Relaxed structures from a DFT study of pyrrole adsorbed on bare W(110)

They can include metastable forms and reference structures, such as a clean host or a free molecule. Learned potentials proposed many of the starting structures, and made any amorphous part.

A slab (C4H5NW64), relaxed in r2SCAN+rVV10 with the first 32 atoms held:
74
Lattice="10.9511 0 0 -3.6504 10.3248 0 0 0 28" pbc="T T F"
W 0.913 1.291 5
W 3.65 1.291 5
W 6.388 1.291 5
W 9.126 1.291 5
W 0 3.872 5
W 2.738 3.872 5
W 5.476 3.872 5
W 8.213 3.872 5
W -0.913 6.453 5
W 1.825 6.453 5
W 4.563 6.453 5
W 7.301 6.453 5
W -1.825 9.034 5
W 0.913 9.034 5
W 3.65 9.034 5
W 6.388 9.034 5
W 0 0 7.235
W 2.738 0 7.235
W 5.476 0 7.235
W 8.213 0 7.235
W -0.913 2.581 7.235
W 1.825 2.581 7.235
W 4.563 2.581 7.235
W 7.301 2.581 7.235
W -1.825 5.162 7.235
W 0.913 5.162 7.235
W 3.65 5.162 7.235
W 6.388 5.162 7.235
W -2.738 7.744 7.235
W 0 7.744 7.235
W 2.738 7.744 7.235
W 5.476 7.744 7.235
W 0.911 1.287 9.486
W 3.653 1.287 9.481
W 6.391 1.287 9.464
W 9.124 1.295 9.477
W -0.001 3.871 9.479
W 2.73 3.859 9.461
W 5.47 3.877 9.483
W 8.2 3.881 9.483
W 1.838 6.445 9.482
W 4.568 6.437 9.483
W -0.907 6.45 9.465
W 7.299 6.47 9.484
W -1.817 9.031 9.482
W 0.916 9.03 9.471
W 3.665 9.024 9.485
W 6.394 9.041 9.463
W 0.006 -0.001 11.627
W 8.217 0.031 11.631
W 1.818 2.572 11.639
W 4.561 2.555 11.612
W 7.294 2.566 11.639
W -1.816 5.158 11.635
W 0.909 5.154 11.626
W 0.015 7.729 11.641
W -2.697 7.752 11.613
W 2.726 7.777 11.645
W -0.904 10.323 11.648
W 1.84 10.317 11.638
W -0.907 2.582 11.65
W 3.631 5.12 11.709
W 6.413 5.157 11.744
W 5.481 7.781 11.771
C 3.969 7.107 13.53
C 5.447 5.291 13.779
N 4.016 5.637 13.768
C 6.197 6.55 13.841
C 5.276 7.672 13.909
H 3.069 7.582 13.954
H 7.185 6.602 14.277
H 5.692 4.455 14.422
H 3.492 5.317 14.577
H 5.409 8.512 14.577

A slab (C4H5NW64), relaxed in rev-vdW-DF2 with the first 32 atoms held:
74
Lattice="10.9873 0 0 -3.6624 10.3589 0 0 0 28.0924" pbc="T T F"
W 0.916 1.295 5.016
W 3.662 1.295 5.016
W 6.409 1.295 5.016
W 9.156 1.295 5.016
W 0 3.885 5.016
W 2.747 3.885 5.016
W 5.494 3.885 5.016
W 8.24 3.885 5.016
W -0.916 6.474 5.016
W 1.831 6.474 5.016
W 4.578 6.474 5.016
W 7.325 6.474 5.016
W -1.831 9.064 5.016
W 0.916 9.064 5.016
W 3.662 9.064 5.016
W 6.409 9.064 5.016
W 0 0 7.259
W 2.747 0 7.259
W 5.494 0 7.259
W 8.24 0 7.259
W -0.916 2.59 7.259
W 1.831 2.59 7.259
W 4.578 2.59 7.259
W 7.325 2.59 7.259
W -1.831 5.179 7.259
W 0.916 5.179 7.259
W 3.662 5.179 7.259
W 6.409 5.179 7.259
W -2.747 7.77 7.259
W 0 7.77 7.259
W 2.747 7.77 7.259
W 5.494 7.77 7.259
W 0.911 1.297 9.509
W 3.641 1.31 9.521
W 6.398 1.297 9.511
W 9.14 1.272 9.469
W -0.003 3.886 9.508
W 2.743 3.888 9.509
W 5.497 3.883 9.497
W 8.249 3.879 9.518
W -0.907 6.468 9.518
W 1.848 6.497 9.468
W 4.587 6.473 9.504
W 7.342 6.462 9.512
W -1.828 9.061 9.497
W 0.91 9.074 9.511
W 3.662 9.064 9.508
W 6.414 9.056 9.504
W 3.695 5.189 11.647
W 7.326 10.325 11.648
W 2.728 0.017 11.679
W 5.489 0.003 11.686
W 10.039 2.546 11.683
W 4.556 2.602 11.679
W 7.287 2.577 11.668
W 0.946 5.224 11.683
W 6.421 5.166 11.68
W -2.73 7.763 11.68
W -0.001 7.809 11.668
W 2.751 7.781 11.652
W 5.502 7.763 11.674
W 4.568 10.351 11.652
W 1.769 2.634 11.805
W 9.125 5.202 11.797
C 0.256 2.794 13.739
C 9.82 3.252 13.747
C 1.113 4.006 13.739
C 0.208 5.196 13.748
N -1.192 4.728 13.86
H 0.528 1.938 14.359
H 9.116 2.754 14.419
H 2.012 4.034 14.359
H 0.443 6.025 14.419
H -1.69 5.079 14.685

A slab (C4H5NW64), relaxed in vdW-DF2 with the first 32 atoms held:
74
Lattice="11.2424 0 0 -3.7475 10.5994 0 0 0 28.7448" pbc="T T F"
W 0.937 1.325 5.133
W 3.747 1.325 5.133
W 6.558 1.325 5.133
W 9.369 1.325 5.133
W 0 3.975 5.133
W 2.811 3.975 5.133
W 5.622 3.975 5.133
W 8.431 3.975 5.133
W -0.937 6.625 5.133
W 1.873 6.625 5.133
W 4.684 6.625 5.133
W 7.495 6.625 5.133
W -1.874 9.274 5.133
W 0.937 9.274 5.133
W 3.747 9.274 5.133
W 6.558 9.274 5.133
W 0 0 7.428
W 2.811 0 7.428
W 5.622 0 7.428
W 8.431 0 7.428
W -0.937 2.65 7.428
W 1.873 2.65 7.428
W 4.684 2.65 7.428
W 7.495 2.65 7.428
W -1.874 5.299 7.428
W 0.937 5.299 7.428
W 3.747 5.299 7.428
W 6.558 5.299 7.428
W -2.811 7.95 7.428
W 0 7.95 7.428
W 2.811 7.95 7.428
W 5.622 7.95 7.428
W 0.929 1.328 9.733
W 3.725 1.341 9.742
W 6.547 1.326 9.733
W 9.355 1.302 9.694
W -0.002 3.976 9.744
W 2.805 3.98 9.733
W 5.626 3.973 9.717
W 8.445 3.967 9.747
W -0.925 6.614 9.747
W 1.891 6.646 9.694
W 4.695 6.623 9.727
W 7.515 6.61 9.734
W -1.871 9.271 9.717
W 0.932 9.285 9.733
W 3.748 9.274 9.731
W 6.563 9.265 9.727
W 7.451 2.631 11.936
W 3.781 5.313 11.918
W 5.632 7.942 11.948
W 0.003 7.998 11.936
W 2.816 7.964 11.927
W 4.672 10.589 11.927
W 7.494 10.563 11.918
W 2.79 0.018 11.95
W 5.619 0.002 11.96
W 10.267 2.588 11.987
W 4.661 2.663 11.95
W 6.575 5.281 11.953
W 0.983 5.357 11.988
W -2.787 7.94 11.953
W 1.827 2.683 12.063
W 9.325 5.331 12.074
C -1.117 3.282 14.115
C 0.28 5.258 14.114
C 0.304 2.864 14.175
C 1.148 4.057 14.175
N -1.156 4.792 14.17
H 0.592 1.972 14.713
H 2.084 4.082 14.713
H 9.414 2.81 14.783
H 0.488 6.085 14.783
H -1.651 5.143 14.992
